Relaxed structures: P-6m2 TaN(10-10) on P42/mnm TiO2(100)

3 cells of TaN(10-10) on 2 of TiO2(100), with [0001] along [001]; the film is strained by +4.4% and +2.7% in the plane and −1.4% along its normal. The learned potential PET-MAD placed the film on the substrate, for up to three pairs of terminations. DFT then relaxed up to 6 Å on each side of the interface, with the rest of the substrate held and the rest of the film rigid, and the same atoms of each slab alone.

The interface (15 N, 32 O, 15 Ta and 16 Ti atoms), relaxed in r2SCAN+rVV10:
78
Lattice="2.9574 0 0 0 9.175 0 0 0 43.2" pbc="T T F"
O 2.956 1.715 6.687
O 2.956 6.302 6.687
Ti 1.475 2.211 7.662
Ti 1.475 6.798 7.662
O 0.003 3.413 8.444
O 0.003 8 8.444
O 1.48 1.005 9.03
O 1.48 5.592 9.03
Ti 2.948 4.555 9.903
Ti 2.948 9.142 9.903
O 1.478 3.74 10.798
O 1.478 8.327 10.798
O 0.001 1.45 11.312
O 0.001 6.037 11.312
Ti 1.479 2.294 12.217
Ti 1.479 6.881 12.217
O 0 3.192 13.115
O 0 7.779 13.115
O 1.479 0.898 13.613
O 1.479 5.485 13.613
Ti 0 0 14.511
Ti 0 4.588 14.511
O 1.479 3.689 15.409
O 1.479 8.277 15.409
O 0 1.396 15.906
O 0 5.983 15.906
Ti 1.479 2.294 16.804
Ti 1.479 6.881 16.804
O 0 3.192 17.702
O 0 7.779 17.702
O 1.479 0.898 18.2
O 1.479 5.485 18.2
Ti 0 0 19.098
Ti 0 4.588 19.098
O 1.479 3.678 19.913
O 1.479 8.231 20.03
O 0 1.39 20.421
O 0 5.9 20.634
Ti 1.479 2.317 21.296
Ti 1.479 6.893 21.479
O 0 3.246 22.116
O 0 7.78 22.336
O 1.479 1.008 22.692
O 1.479 5.427 23.206
Ti 2.957 0.186 23.669
Ti 2.957 4.285 23.761
O 1.478 3.053 24.293
O 1.478 8.465 24.414
N 2.957 1.093 25.674
N 2.957 4.367 25.84
N 2.957 7.189 26.071
Ta 1.478 2.683 26.279
Ta 1.478 8.765 26.436
Ta 1.478 5.79 26.557
N 0 2.661 28.096
N 0 8.829 28.185
N 0 5.7 28.258
Ta 1.478 1.156 28.971
Ta 1.478 4.167 29
Ta 1.479 7.267 29.041
N 0 1.14 30.667
N 0 4.198 30.667
N 0 7.256 30.667
Ta 1.478 2.669 31.5
Ta 1.478 5.727 31.5
Ta 1.478 8.786 31.5
N 2.953 2.668 33.159
N 2.953 5.726 33.159
N 2.953 8.785 33.159
Ta 1.483 1.143 34.008
Ta 1.483 4.201 34.008
Ta 1.483 7.26 34.008
N 0.001 1.144 35.688
N 0.001 4.202 35.688
N 0.001 7.261 35.688
Ta 1.48 2.672 36.435
Ta 1.48 5.73 36.435
Ta 1.48 8.789 36.435

The strained slab of P-6m2 TaN(10-10) alone (15 N and 15 Ta atoms), relaxed in r2SCAN+rVV10:
30
Lattice="2.9574 0 0 0 9.175 0 0 0 24" pbc="T T F"
N 2.952 1.078 6.75
N 2.952 4.136 6.749
N 2.952 7.194 6.75
Ta 1.474 2.607 7.309
Ta 1.474 5.665 7.309
Ta 1.474 8.724 7.309
N 2.951 2.607 9.048
N 2.951 5.666 9.048
N 2.951 8.724 9.048
Ta 1.473 1.078 9.87
Ta 1.473 4.136 9.87
Ta 1.473 7.195 9.87
N 2.951 1.079 11.532
N 2.951 4.137 11.532
N 2.951 7.195 11.532
Ta 1.472 2.607 12.365
Ta 1.472 5.666 12.365
Ta 1.472 8.724 12.365
N 2.947 2.607 14.025
N 2.947 5.665 14.025
N 2.947 8.723 14.025
Ta 1.477 1.082 14.873
Ta 1.477 4.14 14.873
Ta 1.477 7.198 14.873
N 2.952 1.083 16.553
N 2.952 4.141 16.553
N 2.952 7.199 16.553
Ta 1.474 2.61 17.3
Ta 1.474 5.669 17.3
Ta 1.474 8.727 17.3
